Relaxed surfaces of WTi5Re4 (R-3m)

Miller indices refer to the conventional cell with roughly a = 4.4 Å, c = 27.0 Å. A slab's termination, or an adsorbate's site, needn't be the most stable one. Unless it was free, the lattice is the bulk crystal's, which may come from another functional.

A (01-12) slab (24 Re, 30 Ti and 6 W atoms), relaxed in r2SCAN:
60
Lattice="8.8148 0 0 0 9.3418 0 0 0 25.0414" pbc="T T F"
Re 6.61 0.981 7.204
Ti 4.41 7.817 7.381
Ti 8.811 7.817 7.381
Re 2.203 2.401 7.598
Re 0.133 0.967 8.129
Re 4.273 0.967 8.129
Ti 2.203 5.632 8.147
Ti 6.61 5.65 8.18
W 2.203 8.322 8.702
W 6.61 8.382 8.687
Ti 0.004 3.519 8.842
Ti 4.403 3.519 8.842
Re 4.416 6.228 9.426
Re 8.805 6.228 9.426
Ti 6.61 1.63 9.635
Ti 2.203 1.506 9.792
Re 2.203 4.107 10.175
Re 6.61 4.167 10.236
Ti 0.001 8.795 10.308
Ti 4.406 8.795 10.308
Re 4.421 2.062 11.033
Re 8.8 2.062 11.033
Ti 2.203 6.7 10.969
Ti 6.61 6.708 10.997
Ti 4.414 4.645 11.711
Ti 8.807 4.645 11.711
Re 6.61 9.29 11.747
Re 2.203 9.256 11.846
Ti 2.203 2.593 12.489
Ti 6.61 2.593 12.489
W 0.019 7.264 12.489
W 4.387 7.264 12.489
Re 2.203 5.271 13.131
Re 6.61 5.238 13.23
Ti 4.414 0.541 13.266
Ti 8.807 0.541 13.266
Re 4.421 3.124 13.945
Re 8.8 3.124 13.945
Ti 2.203 7.827 14.008
Ti 6.61 7.82 13.98
Re 6.61 1.019 14.741
Ti 0.001 5.733 14.669
Ti 4.406 5.733 14.669
Re 2.203 1.079 14.802
Ti 2.203 3.68 15.185
Ti 6.61 3.556 15.342
Re 4.416 8.3 15.551
Re 8.805 8.3 15.551
Ti 0.004 1.667 16.135
Ti 4.403 1.667 16.135
W 6.61 6.146 16.29
W 2.203 6.206 16.275
Re 0.133 4.219 16.848
Re 4.273 4.219 16.848
Ti 2.203 8.896 16.83
Ti 6.61 8.877 16.797
Re 2.203 2.785 17.379
Ti 4.41 6.71 17.596
Ti 8.811 6.71 17.596
Re 6.61 4.205 17.773

A (11-20) slab (20 Re, 25 Ti and 5 W atoms), relaxed in r2SCAN:
50
Lattice="7.6338 0 0 2.5446 8.9886 0 0 0 23.5548" pbc="T T F"
W 0 0 7.339
Ti 2.551 0.96 7.407
Re 5.132 1.749 7.45
Ti 7.64 2.764 7.441
Re 2.555 3.591 7.418
Re 7.624 5.398 7.418
Ti 2.538 6.225 7.441
Re 5.047 7.24 7.45
Ti 7.628 8.028 7.407
Ti 5.089 4.494 7.451
W 3.817 0 9.536
Ti 6.37 0.913 9.567
Re 1.268 1.777 9.564
Ti 3.819 2.727 9.593
Re 6.363 3.603 9.573
Ti 1.272 4.494 9.596
Re 3.815 5.385 9.573
Ti 6.36 6.261 9.593
Re 8.91 7.212 9.564
Ti 3.809 8.076 9.567
W 0 0 11.777
Ti 2.552 0.921 11.777
Re 5.099 1.764 11.777
Ti 7.637 2.732 11.777
Re 2.548 3.593 11.777
Ti 5.089 4.494 11.777
Re 7.631 5.395 11.777
Ti 2.541 6.256 11.777
Re 5.079 7.224 11.777
Ti 7.626 8.067 11.777
W 3.817 0 14.019
Ti 6.37 0.913 13.987
Re 1.268 1.777 13.991
Ti 3.819 2.727 13.962
Re 6.363 3.603 13.982
Ti 1.272 4.494 13.958
Re 3.815 5.385 13.982
Ti 6.36 6.261 13.962
Re 8.91 7.212 13.991
Ti 3.809 8.076 13.987
Ti 2.551 0.96 16.148
Re 5.132 1.749 16.105
Ti 7.64 2.764 16.113
Re 2.555 3.591 16.136
Ti 5.089 4.494 16.104
Re 7.624 5.398 16.136
Ti 2.538 6.225 16.113
Re 5.047 7.24 16.105
Ti 7.628 8.028 16.148
W 0 0 16.216

A (1 0 -1 10) slab (20 Re, 25 Ti and 5 W atoms), relaxed in r2SCAN:
50
Lattice="4.4074 0 0 0 15.5779 0 0 0 23.6242" pbc="T T F"
Ti 0 1.663 7.432
Re 2.204 6.263 7.449
Re 2.204 9.359 7.449
W 2.204 12.414 7.37
Ti 0 13.98 7.441
Re 2.204 3.176 7.453
Ti 0 4.715 7.48
Ti 0 7.778 7.494
Ti 0 10.836 7.473
Re 2.204 15.534 7.554
W 0 0.001 9.538
Ti 2.204 1.591 9.597
Re 0 3.117 9.613
Ti 2.204 4.712 9.6
Re 0 6.245 9.615
Ti 2.204 7.795 9.634
Re 0 9.343 9.614
Ti 2.204 10.885 9.639
Re 0 12.459 9.58
Ti 2.204 13.966 9.639
Re 2.204 0.021 11.782
Ti 0 1.533 11.815
W 2.204 3.117 11.812
Ti 0 4.701 11.809
Re 2.204 6.214 11.842
Ti 0 7.819 11.809
Re 2.204 9.351 11.813
Ti 0 10.906 11.812
Re 2.204 12.461 11.811
Ti 0 13.994 11.815
Ti 2.204 1.523 14.024
Re 0 3.118 14.011
Ti 2.204 4.644 14.027
Ti 2.204 7.847 13.985
Re 0 9.353 14.044
Ti 2.204 10.927 13.985
Re 0 12.47 14.01
Ti 2.204 14.018 13.99
Re 0 15.567 14.01
W 0 6.234 14.086
Ti 0 1.52 16.144
Re 2.204 6.279 16.07
Ti 0 14.035 16.13
Re 2.204 3.059 16.172
Ti 0 4.572 16.192
Ti 0 7.833 16.183
Ti 0 10.976 16.151
Re 2.204 12.454 16.176
Re 2.204 15.55 16.175
W 2.204 9.399 16.254

A (11-29) slab (24 Re, 30 Ti and 6 W atoms), relaxed in r2SCAN with the first 22 atoms held:
60
Lattice="7.6338 0 0 -1.2723 11.158 0 0 0 25.1938" pbc="T T F"
Re 5.089 4.914 10.723
Ti 1.272 1.463 10.92
Re 3.817 9.144 11.099
Ti 0 5.639 11.256
Re 3.817 2.133 11.413
Ti 6.362 9.814 11.591
Re 2.545 6.363 11.789
Ti 6.362 2.922 11.993
W 1.272 10.565 12.143
Ti 5.089 7.05 12.294
Re 1.272 3.608 12.498
Ti 5.089 0.158 12.696
Re 0 7.839 12.874
Ti 3.817 4.333 13.031
Re 0 0.827 13.188
Ti 2.545 8.508 13.366
Re 6.362 5.057 13.564
Ti 2.545 1.616 13.768
W 5.089 9.259 13.919
Ti 1.272 5.744 14.069
Re 5.089 2.303 14.273
Ti 0 10.01 14.471
Ti 1.246 4.176 7.486
Ti 0.064 8.287 7.841
Re 4.722 0.425 7.859
Re 3.585 4.503 8.026
Ti 0.002 1.293 8.085
W 2.67 1.948 8.445
Re 2.445 9.085 8.371
Ti 6.321 5.5 8.561
Ti 5.002 9.647 8.81
Re 1.274 6.271 8.916
Ti 5.102 2.751 9.174
Re 0.016 10.485 9.27
Ti 3.771 6.926 9.471
Re 0.028 3.455 9.593
Re 6.367 7.684 9.939
Ti 2.514 11.127 9.974
Ti 2.529 4.188 10.226
W 6.368 0.696 10.259
Ti 1.265 8.368 10.557
Re 3.777 6.5 14.683
Ti 0.011 3.028 14.777
Re 2.561 10.689 15.05
Ti 6.304 7.173 15.135
Ti 6.386 0.32 15.371
Re 2.535 3.731 15.416
W 1.241 7.975 15.75
Ti 5.117 4.482 15.863
Re 1.286 0.983 16.128
Ti 3.921 8.702 16.247
Re -0.01 5.181 16.425
Ti 3.91 1.724 16.527
Re 6.381 9.563 16.743
Ti 2.431 5.885 16.804
Re 6.447 2.392 16.98
Ti 1.425 10.22 17.27
Ti 1.202 3.107 17.526
Re 4.281 11.025 17.536
W -0.19 7.472 17.636

A (1 2 -3 14) slab (36 Re, 45 Ti and 9 W atoms), relaxed in r2SCAN:
90
Lattice="11.2303 0 0 0 11.6609 0 0 0 24.956" pbc="T T F"
Re 6.478 8.751 7.399
Ti 8.111 11.466 7.499
Re 2.37 6.769 7.584
Ti 1.427 0.699 7.717
W 0.119 8.061 7.946
Ti 5.514 1.522 7.957
Ti 9.969 2.357 8.148
Re 4.046 8.589 8.165
Ti 2.999 3.381 8.374
Re 8.721 9.186 8.434
Ti 7.285 4.116 8.601
Re 1.81 9.884 8.553
Ti 0.436 5.205 8.748
Re 6.023 10.716 8.761
W 10.421 11.519 8.898
Ti 4.663 5.992 8.993
Re 3.435 0.8 9.222
Ti 9.03 6.764 9.205
Re 7.759 1.613 9.352
Re 0.846 2.472 9.57
Re 5.156 3.329 9.787
Ti 2.097 7.598 9.772
Ti 6.431 8.272 9.831
W 9.49 4.159 10
Ti 10.817 9.207 10.145
Re 2.569 5.038 10.241
Ti 3.904 10.028 10.356
Ti 8.188 10.844 10.446
Re 6.892 5.79 10.565
Ti 1.315 0.016 10.664
Re 11.17 6.687 10.847
Ti 5.575 0.841 10.867
Ti 9.947 1.659 11.043
Re 4.303 7.514 11.129
Ti 3.004 2.497 11.252
W 8.62 8.333 11.349
Ti 7.319 3.316 11.468
Ti 0.414 4.168 11.685
Re 1.711 9.223 11.714
Ti 4.718 4.989 11.912
Re 6.057 10.013 11.87
Re 10.335 10.859 12.072
Ti 9.065 5.827 12.2
Re 3.436 0.01 12.301
W 7.758 0.833 12.478
Ti 2.143 6.663 12.478
Re 0.85 1.656 12.655
Ti 6.451 7.499 12.756
Re 5.181 2.467 12.884
Ti 10.798 8.338 13.044
Re 9.459 3.314 13.086
Re 2.574 4.104 13.242
Ti 3.872 9.159 13.271
Ti 8.197 10.011 13.488
W 6.896 4.994 13.606
Ti 1.282 10.829 13.704
Re 11.213 5.813 13.827
Ti 5.569 0.007 13.913
Ti 9.941 0.825 14.089
Re 4.346 6.64 14.109
Ti 2.971 1.649 14.292
Re 8.625 7.537 14.391
Ti 7.328 2.483 14.51
Ti 0.382 3.299 14.6
Re 1.717 8.288 14.715
Ti 4.699 4.12 14.811
W 6.026 9.168 14.956
Ti 9.086 5.055 15.125
Ti 2.189 5.729 15.184
Re 10.36 9.998 15.169
Re 3.44 10.855 15.386
Re 7.757 0.053 15.604
Re 0.851 0.866 15.733
Ti 6.486 6.563 15.751
Ti 10.853 7.334 15.963
W 5.095 1.808 16.058
Re 9.493 2.611 16.195
Ti 3.85 8.122 16.208
Re 2.476 3.442 16.403
Ti 8.231 9.21 16.355
Re 6.795 4.141 16.522
Ti 1.286 9.946 16.582
Re 0.24 4.737 16.791
Ti 5.547 10.97 16.807
Ti 10.002 0.144 16.999
W 4.167 5.266 17.01
Ti 2.859 0.966 17.239
Re 1.916 6.558 17.372
Ti 7.405 1.861 17.457
Re 9.038 4.575 17.557

A (12-38) slab (32 Re, 40 Ti and 8 W atoms), relaxed in r2SCAN with the first 30 atoms held:
80
Lattice="10.3293 0 0 -3.7612 11.0376 0 0 0 25.3374" pbc="T T F"
Ti -1.46 10.942 10.787
Re 3.714 10.945 10.792
Ti 3.249 2.867 11.057
Re 8.443 2.877 11.07
Re -0.948 5.837 11.336
Ti 4.245 5.846 11.349
Re 0.019 8.806 11.615
Ti 5.193 8.809 11.619
W 4.688 0.717 11.866
Ti 9.852 0.717 11.866
Ti 0.421 3.663 12.114
Re 5.595 3.666 12.118
Ti 1.369 6.626 12.384
Re 6.562 6.636 12.397
Re -2.829 9.595 12.662
Ti 2.364 9.605 12.675
Re 1.899 1.527 12.941
Ti 7.074 1.531 12.945
W 2.807 4.476 13.193
Ti 7.972 4.476 13.193
Ti -1.46 7.422 13.44
Re 3.714 7.425 13.444
Ti -0.512 10.385 13.71
Re 4.682 10.395 13.723
Ti 4.245 2.326 14.001
Re 9.381 2.317 13.988
Re 0.019 5.286 14.267
Ti 5.193 5.289 14.272
W 0.926 8.235 14.519
Ti 6.091 8.235 14.519
Ti 6.247 5.59 7.518
Ti 7.173 8.512 7.789
Re 1.662 9.038 7.867
Ti 1.452 0.412 8.024
W 6.153 0.6 7.971
Ti 2.312 3.378 8.269
Re 7.335 3.371 8.305
Re -1.933 6.416 8.446
Ti 3.314 6.38 8.496
Re -0.835 9.38 8.639
Ti 4.16 9.439 8.675
Re 3.847 1.266 8.894
Ti 8.829 1.331 8.969
W 4.743 4.113 9.091
Ti -0.576 4.252 9.222
Re 5.624 7.17 9.436
Ti 0.409 7.187 9.486
Re 6.573 10.147 9.657
Re 0.926 2.066 9.911
Ti 1.369 10.194 9.896
Ti 6.116 2.069 10.121
Re 1.901 5.013 10.203
Ti 7.047 5.04 10.328
W 2.801 7.997 10.422
Ti -2.358 7.988 10.572
Ti 0.453 0.141 14.746
Re 5.581 0.162 14.827
Ti 1.368 3.169 15.029
Re 6.579 3.13 15.127
Ti 2.349 6.078 15.36
Re 7.499 6.074 15.404
Ti 3.333 9.066 15.409
Ti 7.977 0.929 15.654
Re -1.905 9.037 15.68
W 2.79 0.978 15.932
Re 3.767 3.931 16.107
Ti 8.94 3.854 16.079
Ti -0.46 6.893 16.299
Re 4.62 6.915 16.442
Ti 0.59 9.779 16.662
Re 5.527 9.861 16.733
Re -0.081 1.663 16.892
Ti 5.248 1.733 16.916
Ti 6.082 4.681 17.09
Ti 6.935 7.701 17.291
Re 2.376 8.009 17.319
Re 3.17 10.526 17.536
W 2.172 2.622 17.604
Ti -2.435 10.661 17.607
Re 7.766 1.975 17.764

A (0 1 -1 11) slab (40 Re, 50 Ti and 10 W atoms), relaxed in r2SCAN:
100
Lattice="8.8148 0 0 2.2037 16.6332 0 0 0 25.0533" pbc="T T F"
W 8.807 0.589 7.583
Ti 2.166 4.592 7.689
Ti 6.649 4.583 7.693
Re 4.354 11.564 7.735
Re 8.803 9.993 8.045
Ti 6.578 13.991 8.044
Ti 2.28 14.277 7.96
Re 2.043 2.121 8.314
Re 6.771 2.099 8.312
Ti 4.403 6.604 8.54
Ti 8.817 6.752 8.49
Re 6.729 11.432 8.659
Re 2.006 11.487 8.683
Ti 8.848 16.11 8.848
Ti 4.389 16.194 8.839
Re 4.404 4.011 8.938
Re 8.819 4.051 8.988
Ti 2.187 8.814 9.214
Ti 6.601 8.814 9.227
W 4.389 13.38 9.324
W 8.867 13.361 9.266
Ti 4.416 1.473 9.586
Re 6.624 6.1 9.742
Re 2.192 6.105 9.755
Ti 8.814 1.498 9.888
Ti 4.396 10.712 10.105
Re 6.616 15.449 10.138
Re 2.208 15.496 10.184
Ti 8.794 10.826 10.264
Ti 2.216 3.508 10.509
Ti 6.602 3.502 10.498
Re 4.401 8.127 10.643
Re 8.817 8.203 10.59
Ti 2.197 12.915 10.918
Ti 6.608 12.886 10.902
Re 2.234 0.879 11.089
Re 6.587 0.87 11.088
Ti 4.402 5.507 11.273
Ti 8.828 5.528 11.25
W 2.214 10.234 11.467
W 6.582 10.217 11.517
Ti 4.399 14.928 11.713
Ti 8.823 14.912 11.695
Re 4.409 2.908 11.885
Re 8.82 2.932 11.972
Ti 2.205 7.577 12.076
Ti 6.619 7.566 12.051
Re 4.402 12.255 12.282
Re 8.806 12.28 12.364
Ti 4.416 0.292 12.458
Ti 8.806 0.283 12.595
Re 6.62 4.928 12.689
Re 2.209 4.954 12.771
Ti 4.406 9.632 12.977
Ti 8.807 9.643 13.003
Re 6.606 14.277 13.081
Re 2.202 14.301 13.168
Ti 2.212 2.28 13.34
Ti 6.603 2.297 13.358
W 8.844 6.991 13.537
W 4.398 6.975 13.586
Ti 2.209 11.701 13.78
Ti 6.598 11.68 13.803
Re 4.377 16.33 13.965
Re 8.839 16.338 13.965
Ti 4.414 4.294 14.135
Ti 8.818 4.323 14.152
Re 2.21 9.081 14.41
Re 6.609 9.005 14.464
Ti 4.395 13.701 14.544
Ti 8.824 13.707 14.555
Ti 6.632 6.383 14.79
Re 4.403 1.713 14.869
Re 8.81 1.759 14.915
Ti 2.215 6.496 14.948
Ti 6.611 15.711 15.165
Re 4.419 11.104 15.298
Re 8.802 11.108 15.311
Ti 2.195 15.736 15.467
W 2.222 3.829 15.729
W 6.559 3.847 15.787
Ti 4.424 8.395 15.84
Ti 8.825 8.394 15.826
Re 2.207 13.197 16.115
Re 6.607 13.158 16.065
Ti 2.222 1.015 16.215
Ti 6.578 1.099 16.205
Re 4.605 5.722 16.37
Re 8.697 5.777 16.394
Ti 2.208 10.605 16.513
Ti 6.609 10.456 16.563
Re 4.568 15.087 16.74
Re 8.655 15.109 16.742
Ti 8.848 3.217 17.009
Re 6.623 7.215 17.008
Ti 4.331 2.931 17.093
Re 2.257 5.644 17.318
Ti 4.445 12.616 17.364
Ti 8.777 12.625 17.36
W 6.619 16.619 17.47

A (2 1 -3 10) slab (36 Re, 45 Ti and 9 W atoms), relaxed in r2SCAN:
90
Lattice="10.3293 0 0 -1.8806 11.5082 0 0 0 24.9595" pbc="T T F"
Ti 2.602 0.117 7.428
Ti -0.239 4.782 7.398
Ti 6.936 9.353 7.45
Ti 6.094 2.518 7.478
Ti 3.364 7.156 7.508
Re 7.767 0.252 7.615
Re 4.94 4.831 7.629
W 8.487 6.946 7.595
Re 1.966 9.417 7.598
Re 1.022 2.431 7.676
W 10.263 0.143 8.423
Re 7.5 4.76 8.536
Re 3.749 2.27 8.605
Re 0.895 6.904 8.597
Re 4.656 9.227 8.632
Ti 8.843 2.37 8.699
Ti 2.428 4.58 8.678
Ti -0.487 9.194 8.654
Ti 3.326 11.485 8.713
Ti 6.033 6.94 8.769
Re 6.576 1.914 9.905
W 0.025 4.183 9.87
Re 3.749 6.5 9.912
Ti 2.371 8.8 9.948
Re 7.526 8.813 9.87
Re 0.925 11.07 9.908
Ti 1.461 1.877 9.977
Ti 5.176 4.187 9.975
Ti 8.929 6.507 10.011
Ti 6.099 11.107 9.978
Ti 4.269 1.518 11.204
Re 9.409 1.539 11.201
Re 2.819 3.812 11.224
Ti 7.959 3.828 11.229
Ti 1.443 6.122 11.193
Re 6.573 6.134 11.219
W 0.007 8.444 11.217
Ti 5.163 8.438 11.237
Ti -1.448 10.743 11.185
Re 3.761 10.728 11.208
W 1.881 1.151 12.48
Ti 7.045 1.151 12.48
Ti 0.456 3.444 12.477
Re 5.637 3.449 12.486
Ti 4.26 5.747 12.476
Re -0.897 5.76 12.454
Re 2.778 8.051 12.505
Ti 7.95 8.064 12.483
Ti 1.424 10.367 12.482
Re 6.573 10.362 12.473
W 1.874 5.367 13.743
Ti 7.047 5.373 13.722
Re 5.637 7.676 13.74
Re -0.938 9.999 13.735
Ti 4.251 9.983 13.73
Re 4.682 0.764 13.758
Ti 9.822 0.785 13.755
Ti 3.329 3.068 13.774
Re 8.449 3.082 13.751
Ti 0.437 7.689 13.767
Ti 3.28 7.304 14.948
Ti 2.3 0.426 14.983
Ti 6.111 2.703 14.982
Ti -0.491 5.011 15.011
Re 8.461 7.311 15.048
Ti 7.034 9.623 14.985
Re 7.515 0.389 15.054
Re 0.955 2.741 15.051
Re 4.684 4.998 15.089
W 1.856 9.628 15.09
Ti 8.884 2.326 16.247
Ti 6.177 6.871 16.191
Ti 2.367 4.617 16.305
Re 7.553 4.583 16.327
Ti -0.547 9.231 16.282
Ti 3.367 11.44 16.261
Re 0.012 0.033 16.355
Re 0.985 6.907 16.362
Re 4.71 9.051 16.424
W 3.827 2.16 16.537
Re 6.324 2.051 17.344
Re 7.269 8.979 17.331
Re 0.858 11.38 17.283
Re -0.086 4.394 17.362
W 3.723 6.865 17.364
Ti 1.159 2.185 17.532
Ti 5.273 4.457 17.51
Ti 8.846 6.655 17.451
Ti 6.116 11.293 17.482
Ti 2.12 9.029 17.561

A (1 1 -2 18) slab (36 Re, 45 Ti and 9 W atoms), relaxed in r2SCAN:
90
Lattice="7.6338 0 0 2.5446 15.9881 0 0 0 25.6417" pbc="T T F"
Ti 8.968 11.1 7.502
Re 7.48 3.604 7.692
Ti 2.674 13.834 7.739
Re 1.094 5.921 7.91
Ti 1.312 0.751 7.988
W 1.953 8.485 8.015
Re 3.731 11.573 8.118
Ti 2.541 3.518 8.185
Re 5.027 14.421 8.33
Ti 3.86 6.37 8.413
Re 3.742 1.246 8.588
Ti 4.97 9.265 8.583
Ti 6.258 12.086 8.84
Re 5.199 4.069 8.856
W 6.615 6.933 8.933
Ti 7.526 14.92 9.064
Re 7.625 9.603 9.23
Ti 6.31 1.723 9.306
Re 8.865 12.534 9.51
Re 2.521 15.376 9.769
Ti 7.663 4.561 9.861
Re 1.265 2.234 10.084
Ti 1.321 7.34 10.139
Ti 2.511 10.208 10.113
W 2.634 5.034 10.344
Ti 3.78 13.031 10.337
Re 3.846 7.881 10.531
Ti 5.056 15.868 10.562
Ti 3.815 2.709 10.836
Re 5.081 10.699 10.754
Re 6.326 13.561 10.989
Ti 5.141 5.614 11.134
Re 5.073 0.421 11.294
Ti 6.353 8.407 11.351
Ti 7.604 11.225 11.53
W 6.331 3.222 11.643
Ti 8.884 14.045 11.737
Ti 7.625 0.893 12.033
Re 7.638 6.072 11.961
Re 8.903 8.919 12.14
Re 2.521 11.715 12.294
Ti 1.29 3.747 12.418
Re 3.801 14.574 12.578
Ti 2.593 6.591 12.667
W 2.545 1.408 12.821
Ti 3.817 9.403 12.821
Ti 5.04 12.214 12.975
Re 3.832 4.231 13.064
Ti 6.344 15.058 13.223
Re 5.113 7.09 13.348
Re 6.364 9.886 13.502
Ti 5.098 1.924 13.609
Re 7.63 12.733 13.681
Ti 6.384 4.76 13.904
W 8.937 15.583 13.998
Ti 7.664 7.58 14.112
Re 7.65 2.396 14.348
Ti 8.915 10.398 14.29
Ti 2.492 13.191 14.507
Re 1.308 5.244 14.652
Ti 1.274 0.108 14.806
Re 2.553 8.106 14.888
Ti 2.578 2.937 15.08
Re 3.788 10.924 15.111
Ti 3.854 5.774 15.305
W 5 13.771 15.298
Ti 5.123 8.597 15.529
Ti 6.313 11.465 15.503
Re 3.825 0.583 15.558
Ti 7.604 14.244 15.781
Re 5.113 3.429 15.872
Re 6.403 6.271 16.131
Ti 6.413 1.093 16.336
Re 7.643 9.202 16.411
Ti 7.742 3.885 16.578
W 8.652 11.872 16.708
Ti 1.376 6.719 16.802
Re 2.435 14.736 16.786
Re 1.347 1.571 17.054
Ti 2.664 9.54 17.059
Ti 3.774 12.435 17.229
Re 2.607 4.385 17.312
Re 3.903 7.232 17.524
Ti 5.093 15.287 17.457
W 5.681 10.32 17.626
Ti 3.778 2.066 17.654
Re 6.54 12.884 17.732
Ti 4.96 4.971 17.903
Re 7.788 15.201 17.95
Ti 6.3 7.705 18.14

A (0 2 -2 19) slab (36 Re, 45 Ti and 9 W atoms), relaxed in r2SCAN with the first 34 atoms held:
90
Lattice="4.4074 0 0 2.2037 30.1256 0 0 0 24.8486" pbc="T T F"
Ti 4.407 0.924 10.495
Re 4.407 26.404 10.645
Ti 2.204 21.752 10.787
Re 4.407 17.081 10.901
Ti 2.204 12.389 10.988
Re 4.407 7.696 11.074
Ti 2.204 3.025 11.189
Re 2.204 28.499 11.33
Ti 4.407 23.854 11.48
Ti 4.407 14.455 11.634
W 2.204 19.154 11.557
Re 2.204 9.81 11.784
Ti 4.407 5.158 11.925
Re 2.204 0.487 12.04
Ti 2.204 25.92 12.126
Re 4.407 21.227 12.213
Ti 2.204 16.556 12.327
Re 4.407 11.904 12.468
Ti 2.204 7.259 12.619
W 4.407 2.56 12.696
Ti 4.407 27.986 12.773
Re 2.204 23.341 12.923
Ti 4.407 18.69 13.064
Re 2.204 14.018 13.179
Ti 4.407 9.326 13.265
Re 2.204 4.633 13.351
Ti 2.204 30.087 13.466
Re 4.407 25.436 13.607
W 4.407 16.091 13.835
Ti 2.204 20.791 13.757
Ti 2.204 11.392 13.912
Re 4.407 6.747 14.062
Ti 2.204 2.095 14.203
Re 2.204 27.55 14.318
Ti 4.407 11.147 7.443
Re 4.407 20.619 7.501
Ti 4.407 1.724 7.647
Re 2.204 7.05 7.733
Ti 2.204 22.714 7.867
Re 4.407 27.986 7.899
W 4.407 8.527 8.109
Ti 2.204 13.256 8.161
Ti 2.204 3.868 8.306
Re 2.204 29.322 8.372
Ti 4.407 25.056 8.544
Re 2.204 20.229 8.601
Re 2.204 10.727 8.751
Ti 4.407 6.081 8.928
Ti 4.407 15.435 8.864
Re 2.204 1.352 8.952
W 4.407 22.259 9.22
Ti 2.204 26.94 9.209
Re 4.407 12.834 9.419
Ti 2.204 17.616 9.454
Re 4.407 3.445 9.652
Ti 2.204 8.263 9.771
Re 2.204 24.3 9.848
Ti 4.407 29.012 10.015
Re 2.204 14.966 10.113
Ti 4.407 19.6 10.085
W 2.204 5.627 10.288
Ti 4.407 10.306 10.33
Ti 4.407 22.838 14.356
Ti 4.407 13.476 14.528
Re 2.204 18.167 14.504
Ti 4.407 4.161 14.719
Re 2.204 8.879 14.814
Ti 2.204 24.978 15.056
W 4.407 29.659 15.061
Ti 2.204 15.65 15.303
Re 4.407 20.279 15.288
Ti 2.204 6.263 15.501
Re 4.407 10.972 15.494
Re 4.407 1.647 15.713
Ti 4.407 26.961 15.695
Re 2.204 22.358 15.961
Ti 4.407 8.332 16.102
Ti 4.407 17.622 16.085
W 2.204 13.22 16.187
Re 2.204 3.856 16.342
Ti 2.204 29.22 16.325
Re 4.407 24.354 16.517
Re 4.407 14.705 16.62
Ti 2.204 19.562 16.641
Re 4.407 5.179 16.81
Ti 2.204 10.524 16.778
Ti 2.204 1.319 17.052
Ti 4.407 21.861 17.241
Re 2.204 17.108 17.273
W 2.204 24.04 17.697

A (11-23) slab (40 Re, 50 Ti and 10 W atoms), relaxed in r2SCAN:
100
Lattice="9.3418 0 0 2.0794 15.1254 0 0 0 25.4416" pbc="T T F"
W 9.361 0.613 7.67
Ti 1.724 4.986 7.675
Ti 2.786 12.639 7.693
Re 1.939 2.364 8.048
Re 3.102 10.09 8.059
Ti 3.749 7.263 8.156
Ti 4.76 14.819 8.152
Re 4.084 4.624 8.251
Re 5.186 12.217 8.305
Ti 4.702 1.978 8.49
Ti 5.733 9.566 8.535
Re 6.212 6.936 8.664
Re 7.288 14.486 8.671
Ti 6.619 4.313 8.809
Ti 7.71 11.898 8.882
Re 7.423 1.618 9.05
Re 8.334 9.272 9.113
W 9.33 3.659 9.227
Ti 8.723 6.546 9.251
W 10.383 11.253 9.306
Ti 9.84 14.075 9.282
Ti 1.55 8.714 9.751
Re 2.047 6.127 9.903
Re 3.104 13.725 9.933
Ti 0.595 1.176 9.983
Ti 2.625 3.527 10.221
Ti 3.65 11.089 10.232
Re 3.16 0.869 10.397
Re 4.164 8.444 10.368
Ti 4.667 5.806 10.591
Ti 5.714 13.359 10.631
Re 5.202 3.153 10.741
Re 6.239 10.729 10.802
Ti 5.689 0.507 10.996
Ti 6.725 8.091 11.007
Re 7.288 5.433 11.148
Re 8.332 12.996 11.209
Ti 7.766 2.809 11.41
Ti 8.801 10.374 11.43
W 9.312 7.717 11.606
W 8.261 0.134 11.689
Ti 9.855 5.065 11.82
Ti 10.91 12.613 11.869
Re 1.022 2.44 12.144
Re 2.04 9.985 12.07
Ti 2.608 7.337 12.297
Ti 3.662 14.88 12.372
Re 3.099 4.709 12.502
Re 4.149 12.276 12.535
Ti 3.631 2.069 12.721
Ti 4.671 9.632 12.721
Re 5.193 6.988 12.906
Re 6.243 14.555 12.939
Ti 5.68 4.384 13.069
Ti 6.733 11.927 13.145
Re 6.241 1.698 13.297
Re 7.302 9.279 13.372
Ti 7.774 6.651 13.572
Ti 8.829 14.199 13.622
W 8.344 4.005 13.752
W 9.371 11.547 13.836
Ti 8.838 1.329 14.031
Ti 9.883 8.89 14.012
Re 1.01 6.268 14.232
Re 2.054 13.831 14.294
Ti 1.573 3.631 14.445
Ti 2.617 11.173 14.435
Re 3.103 8.535 14.639
Re 2.06 0.986 14.701
Ti 3.628 5.905 14.81
Ti 4.674 13.458 14.85
Re 4.103 3.269 15.045
Re 5.178 10.82 15.073
Ti 4.637 0.611 15.22
Ti 5.692 8.175 15.209
Ti 6.667 2.962 15.459
Re 6.238 5.539 15.508
Re 7.294 13.137 15.539
Ti 7.791 10.55 15.69
W 8.3 8.011 16.135
W 7.275 0.479 16.215
Ti 8.843 5.189 16.16
Ti 9.96 12.718 16.19
Re 10.35 9.992 16.329
Re 9.181 2.521 16.391
Ti 1.632 7.366 16.559
Ti 2.722 14.951 16.633
Re 2.054 4.779 16.771
Re 3.13 12.328 16.778
Ti 3.608 9.698 16.906
Ti 2.561 2.161 16.952
Re 4.156 7.047 17.137
Re 5.258 14.64 17.191
Ti 4.581 4.445 17.29
Ti 5.593 12.001 17.286
Re 5.324 1.775 17.393
Re 6.24 9.174 17.383
Ti 6.556 6.626 17.749
W 7.243 3.526 17.772
Ti 7.618 14.278 17.767
